Relaxed point defects in PbS (Cmcm)

Each is one defect in a periodic cell, named by the atoms that it adds and removes. Nearby atoms may have rearranged, and its site needn't be the most stable one. Unless it was free, the lattice is the bulk crystal's, which may come from another functional.

One interstitial In atom (InPb24S24, charge +3), loosely relaxed in r2SCAN+rVV10:
49
Lattice="0 -11.7337 0 -6.1959 -5.8668 8.5164 -6.1959 -5.8668 -8.5164" pbc="T T T"
Pb -6.151 -16.136 -7.405
S -6.12 -13.432 -7.348
S -6.229 -10.028 -5.357
S -4.11 -4.256 -5.363
S -8.25 -15.875 -5.315
Pb -6.137 -7.33 -5.295
Pb -8.272 -13.176 -5.25
Pb -4.794 -10.941 -3.311
S -8.259 -19.189 -3.177
Pb -6.194 -16.082 -3.207
S -6.204 -13.335 -3.172
Pb -8.29 -10.112 -3.196
In -2.322 -8.972 -3.155
S -4.114 -7.353 -3.164
Pb -10.352 -19.08 -1.076
S -8.246 -15.875 -1.097
Pb -8.259 -13.183 -1.125
S -6.18 -10.059 -1.123
S -10.284 -10.046 -1.057
Pb -6.12 -7.368 -1.105
Pb -4.014 -13.297 -0.994
S -2.076 -10.076 -1.014
S -4.116 -4.219 -1.035
Pb -1.982 -7.202 -0.564
S -8.249 -19.292 1.027
Pb -6.159 -16.156 1.004
Pb -10.357 -16.118 1
S -6.137 -13.456 1.011
S -10.364 -13.429 1.027
Pb -8.195 -10.205 1.005
S -2.072 -13.36 1.138
Pb -4.131 -10.264 1.105
S -4.147 -7.567 1.128
Pb -2.073 -4.289 1.07
Pb -8.22 -13.098 2.727
Pb -10.122 -19.21 3.109
S -8.292 -15.911 3.183
Pb -4.162 -13.194 3.208
S -6.195 -10.121 3.175
Pb -6.223 -7.449 3.232
S -4.112 -4.162 3.165
S -8.26 -19.406 5.336
Pb -5.73 -16.385 5.317
Pb -8.256 -10.414 5.315
Pb -4.081 -10.238 5.325
S -4.134 -7.522 5.338
S -6.29 -13.591 5.352
Pb -6.256 -7.421 7.43
S -6.209 -10.105 7.464

One interstitial In atom (InPb24S24, charge +1), loosely relaxed in r2SCAN+rVV10:
49
Lattice="0 -11.7337 0 -6.1959 -5.8668 8.5164 -6.1959 -5.8668 -8.5164" pbc="T T T"
Pb -6.164 -16.143 -7.38
S -6.182 -13.449 -7.356
S -8.26 -15.933 -5.286
Pb -6.184 -7.41 -5.279
S -4.099 -4.191 -5.341
Pb -8.266 -13.246 -5.246
Pb -4.101 -13.218 -5.193
S -6.199 -10.086 -5.246
Pb -6.173 -16.131 -3.206
Pb -8.249 -10.223 -3.196
S -8.249 -19.282 -3.096
S -6.209 -13.448 -3.11
S -4.157 -7.641 -3.063
Pb -4.248 -10.403 -3.026
S -8.258 -15.932 -1.053
Pb -8.266 -13.265 -1.139
Pb -10.384 -18.963 -1.02
Pb -4.115 -13.336 -0.979
S -2.075 -10.103 -1.028
S -6.16 -10.041 -1.032
S -10.342 -9.947 -1.019
Pb -6.094 -7.292 -1.042
S -4.115 -4.286 -1.031
Pb -2.051 -7.423 -0.795
Pb -8.252 -9.568 0.706
Pb -10.284 -16.164 1.126
Pb -6.237 -16.179 1.102
S -10.406 -13.496 1.07
S -6.119 -13.509 1.098
Pb -4.13 -10.316 1.137
Pb -2.06 -4.424 1.137
S -8.312 -18.688 1.219
S -2.067 -13.48 1.158
S -4.141 -7.62 1.154
Pb -8.258 -12.124 2.125
Pb -4.144 -13.31 3.247
S -6.202 -10.071 3.218
S -8.255 -16.222 3.304
Pb -6.235 -7.38 3.313
S -4.13 -4.251 3.276
In -8.238 -13.922 4.147
Pb -4.137 -10.272 5.307
S -8.261 -19.402 5.388
Pb -8.238 -10.36 5.409
S -4.123 -7.591 5.401
Pb -6.071 -16.286 5.498
S -6.152 -13.559 5.479
S -6.215 -10.137 7.489
Pb -6.233 -7.462 7.534

One interstitial In atom (InPb24S24, charge +2, atomic moments summing to 0.6 μB), relaxed in r2SCAN+rVV10:
49
Lattice="0 -11.7337 0 -6.1959 -5.8668 8.5164 -6.1959 -5.8668 -8.5164" pbc="T T T"
Pb -6.147 -16.135 -7.38
S -6.109 -13.432 -7.336
S -8.272 -15.914 -5.315
Pb -8.257 -13.228 -5.259
S -6.214 -9.986 -5.341
Pb -6.108 -7.306 -5.257
S -4.087 -4.209 -5.329
Pb -4.849 -10.959 -3.274
S -8.277 -19.217 -3.175
Pb -6.182 -16.145 -3.188
S -6.213 -13.451 -3.164
Pb -8.328 -10.139 -3.21
In -2.593 -9.101 -3.184
S -4.121 -7.156 -3.121
Pb -10.369 -19.105 -1.092
S -8.259 -15.901 -1.088
Pb -8.244 -13.211 -1.134
S -10.31 -10.061 -1.071
S -6.205 -10.019 -1.128
Pb -6.106 -7.331 -1.088
S -4.068 -4.193 -1.072
Pb -3.981 -13.289 -1.022
S -1.992 -10.018 -0.914
Pb -1.923 -7.21 -0.642
S -8.266 -19.286 1.028
Pb -6.171 -16.151 0.978
Pb -10.313 -16.114 1.025
S -6.11 -13.437 0.98
Pb -8.215 -10.197 1.023
S -10.335 -13.422 1.054
S -2.082 -13.364 1.144
Pb -4.097 -10.262 1.071
S -4.127 -7.568 1.105
Pb -2.079 -4.299 1.085
Pb -8.127 -13.116 2.767
S -8.181 -15.898 3.045
Pb -10.113 -19.166 3.126
Pb -4.137 -13.212 3.209
S -6.184 -10.121 3.158
Pb -6.188 -7.451 3.203
S -4.143 -4.174 3.18
S -8.219 -19.343 5.326
Pb -5.856 -16.347 5.323
S -6.402 -13.633 5.344
Pb -8.271 -10.365 5.299
Pb -4.104 -10.248 5.324
S -4.138 -7.547 5.339
S -6.213 -10.113 7.472
Pb -6.218 -7.436 7.457

One interstitial In atom (InPb24S24, charge +3), relaxed in HSE06:
49
Lattice="0 -11.7337 0 -6.1959 -5.8668 8.5164 -6.1959 -5.8668 -8.5164" pbc="T T T"
Pb -6.144 -16.117 -7.388
S -6.12 -13.438 -7.348
S -6.238 -10.029 -5.364
S -4.117 -4.25 -5.357
S -8.246 -15.876 -5.309
Pb -8.274 -13.197 -5.25
Pb -6.132 -7.35 -5.29
Pb -4.804 -10.936 -3.303
S -8.26 -19.197 -3.174
Pb -6.193 -16.062 -3.205
S -6.207 -13.335 -3.163
Pb -8.299 -10.101 -3.195
In -2.32 -8.954 -3.159
S -4.126 -7.332 -3.168
Pb -10.343 -19.1 -1.076
S -8.242 -15.875 -1.106
Pb -8.269 -13.201 -1.129
S -6.204 -10.06 -1.115
S -10.274 -10.042 -1.055
Pb -6.108 -7.384 -1.116
Pb -4.002 -13.319 -0.999
S -2.071 -10.059 -1.004
S -4.115 -4.225 -1.041
Pb -1.978 -7.212 -0.555
S -8.247 -19.303 1.027
Pb -10.36 -16.097 0.993
Pb -6.151 -16.138 0.993
S -6.134 -13.462 1.009
S -10.372 -13.431 1.028
Pb -8.202 -10.196 1.025
S -2.071 -13.376 1.135
Pb -4.131 -10.247 1.113
S -4.151 -7.573 1.13
Pb -2.076 -4.285 1.07
Pb -8.22 -13.108 2.717
Pb -10.115 -19.215 3.106
S -8.287 -15.89 3.17
Pb -4.152 -13.214 3.201
S -6.196 -10.116 3.17
Pb -6.226 -7.462 3.232
S -4.11 -4.16 3.165
S -8.259 -19.413 5.336
Pb -5.729 -16.368 5.324
Pb -8.252 -10.392 5.312
Pb -4.081 -10.219 5.324
S -4.141 -7.527 5.337
S -6.278 -13.601 5.352
Pb -6.261 -7.438 7.422
S -6.213 -10.103 7.46

One interstitial In atom (InPb24S24, charge +2, atomic moments summing to 0.6 μB), relaxed in HSE06:
49
Lattice="0 -11.7337 0 -6.1959 -5.8668 8.5164 -6.1959 -5.8668 -8.5164" pbc="T T T"
Pb -6.145 -16.118 -7.373
S -6.108 -13.439 -7.338
S -8.273 -15.915 -5.317
Pb -8.25 -13.245 -5.257
S -6.221 -9.977 -5.341
Pb -6.094 -7.311 -5.254
S -4.093 -4.206 -5.332
Pb -4.879 -10.972 -3.27
S -8.278 -19.227 -3.176
Pb -6.188 -16.152 -3.187
S -6.22 -13.483 -3.163
Pb -8.334 -10.133 -3.204
In -2.602 -9.098 -3.185
S -4.119 -7.157 -3.126
Pb -10.356 -19.115 -1.093
S -8.26 -15.906 -1.091
Pb -8.242 -13.23 -1.139
S -10.303 -10.052 -1.072
S -6.218 -10.009 -1.132
Pb -6.093 -7.333 -1.099
S -4.072 -4.202 -1.07
Pb -3.978 -13.311 -1.026
S -1.991 -9.986 -0.918
Pb -1.915 -7.208 -0.644
S -8.271 -19.294 1.03
Pb -10.313 -16.094 1.027
Pb -6.17 -16.138 0.983
S -6.107 -13.448 0.98
Pb -8.217 -10.191 1.035
S -10.338 -13.425 1.06
S -2.085 -13.375 1.142
Pb -4.098 -10.249 1.072
S -4.128 -7.574 1.105
Pb -2.08 -4.293 1.078
Pb -8.121 -13.113 2.772
Pb -10.111 -19.175 3.127
S -8.18 -15.867 3.053
Pb -4.125 -13.221 3.203
S -6.186 -10.108 3.155
Pb -6.188 -7.455 3.207
S -4.137 -4.164 3.18
S -8.223 -19.352 5.331
Pb -5.846 -16.325 5.327
S -6.401 -13.649 5.347
Pb -8.273 -10.35 5.3
Pb -4.108 -10.236 5.323
S -4.14 -7.556 5.334
Pb -6.214 -7.443 7.446
S -6.214 -10.103 7.47

One interstitial In atom (InPb24S24, charge +1), loosely relaxed in HSE06:
49
Lattice="0 -11.7337 0 -6.1959 -5.8668 8.5164 -6.1959 -5.8668 -8.5164" pbc="T T T"
Pb -6.163 -16.129 -7.369
S -6.182 -13.456 -7.357
S -8.258 -15.929 -5.28
Pb -8.268 -13.263 -5.252
Pb -6.189 -7.424 -5.281
S -4.102 -4.176 -5.342
Pb -4.095 -13.229 -5.2
S -6.199 -10.083 -5.248
Pb -6.172 -16.117 -3.2
Pb -8.25 -10.205 -3.206
S -8.248 -19.288 -3.085
S -6.208 -13.452 -3.116
S -4.162 -7.655 -3.055
Pb -4.235 -10.397 -3.026
Pb -8.265 -13.284 -1.158
Pb -10.374 -18.965 -1.014
S -8.257 -15.932 -1.05
Pb -4.11 -13.354 -0.992
S -2.071 -10.098 -1.022
S -6.158 -10.015 -1.035
S -10.343 -9.923 -1.017
Pb -6.099 -7.294 -1.038
S -4.117 -4.281 -1.028
Pb -2.054 -7.44 -0.784
Pb -8.251 -9.569 0.712
Pb -10.279 -16.169 1.129
Pb -6.245 -16.183 1.107
S -10.412 -13.509 1.069
S -6.11 -13.52 1.094
Pb -4.128 -10.296 1.146
Pb -2.059 -4.411 1.137
S -8.312 -18.695 1.22
S -2.069 -13.484 1.158
S -4.143 -7.621 1.154
Pb -8.265 -12.138 2.113
Pb -4.137 -13.321 3.246
S -6.205 -10.054 3.221
S -8.256 -16.22 3.295
Pb -6.236 -7.385 3.309
S -4.133 -4.243 3.273
In -8.24 -13.923 4.156
Pb -4.136 -10.259 5.312
S -8.258 -19.403 5.378
Pb -8.243 -10.341 5.412
S -4.127 -7.596 5.396
Pb -6.075 -16.278 5.501
S -6.15 -13.569 5.486
S -6.216 -10.131 7.488
Pb -6.237 -7.475 7.525
